Relaxed structures: Cu2CoBr4

In Cu2CoBr4, a fraction x of the Cu atoms was replaced by Ag. Every composition used one cell of 7 atoms with 2 of these sites, and the atoms and the lattice relaxed.

Cu2CoBr4 (I-42m), spin-polarized, relaxed in BEEF-vdW (VASP):
{"group": "I-42m", "cell": {"a": 5.81, "c": 11.221}, "sites": [["Br", "8i", 0.2457, 0.2457, 0.8775], ["Co", "2a", 0, 0, 0], ["Cu", "4d", 0, 0.5, 0.25]]}

Cu2CoBr4 (I-42m), spin-polarized, relaxed in r2SCANh (our DFT code):
{"group": "I-42m", "cell": {"a": 5.686, "c": 10.982}, "sites": [["Br", "8i", 0.2498, 0.2498, 0.8777], ["Co", "2a", 0, 0, 0], ["Cu", "4d", 0, 0.5, 0.25]]}

CuAgCoBr4 (I-4), spin-polarized, relaxed in PBEsol (our DFT code):
{"group": "I-4", "cell": {"a": 5.867, "c": 10.701}, "sites": [["Ag", "2d", 0, 0.5, 0.75], ["Br", "8g", 0.2248, 0.7397, 0.116], ["Co", "2a", 0, 0, 0], ["Cu", "2c", 0, 0.5, 0.25]]}

CuAgCoBr4 (I-4), spin-polarized, relaxed in r2SCAN (our DFT code):
{"group": "I-4", "cell": {"a": 5.996, "c": 10.806}, "sites": [["Ag", "2d", 0, 0.5, 0.75], ["Br", "8g", 0.2231, 0.7397, 0.1164], ["Co", "2a", 0, 0, 0], ["Cu", "2c", 0, 0.5, 0.25]]}

CuAgCoBr4 (I-4), spin-polarized, relaxed in BEEF-vdW (VASP):
{"group": "I-4", "cell": {"a": 6.132, "c": 11.179}, "sites": [["Ag", "2d", 0, 0.5, 0.75], ["Br", "8g", 0.2183, 0.7435, 0.1165], ["Co", "2a", 0, 0, 0], ["Cu", "2c", 0, 0.5, 0.25]]}

CuAgCoBr4 (I-4), spin-polarized, relaxed in r2SCANh (our DFT code):
{"group": "I-4", "cell": {"a": 6.014, "c": 10.846}, "sites": [["Ag", "2d", 0, 0.5, 0.75], ["Br", "8g", 0.2236, 0.7405, 0.1165], ["Co", "2a", 0, 0, 0], ["Cu", "2c", 0, 0.5, 0.25]]}

Ag2CoBr4 (I-42m), spin-polarized, relaxed in PBEsol (our DFT code):
{"group": "I-42m", "cell": {"a": 6.076, "c": 10.987}, "sites": [["Ag", "4d", 0, 0.5, 0.25], ["Br", "8i", 0.2365, 0.2365, 0.8899], ["Co", "2a", 0, 0, 0]]}

Ag2CoBr4 (I-42m), spin-polarized, relaxed in r2SCAN (our DFT code):
{"group": "I-42m", "cell": {"a": 6.212, "c": 11.121}, "sites": [["Ag", "4d", 0, 0.5, 0.25], ["Br", "8i", 0.236, 0.236, 0.8901], ["Co", "2a", 0, 0, 0]]}

Ag2CoBr4 (I-42m), spin-polarized, relaxed in BEEF-vdW (VASP):
{"group": "I-42m", "cell": {"a": 6.313, "c": 11.644}, "sites": [["Ag", "4d", 0, 0.5, 0.25], ["Br", "8i", 0.2327, 0.2327, 0.8907], ["Co", "2a", 0, 0, 0]]}
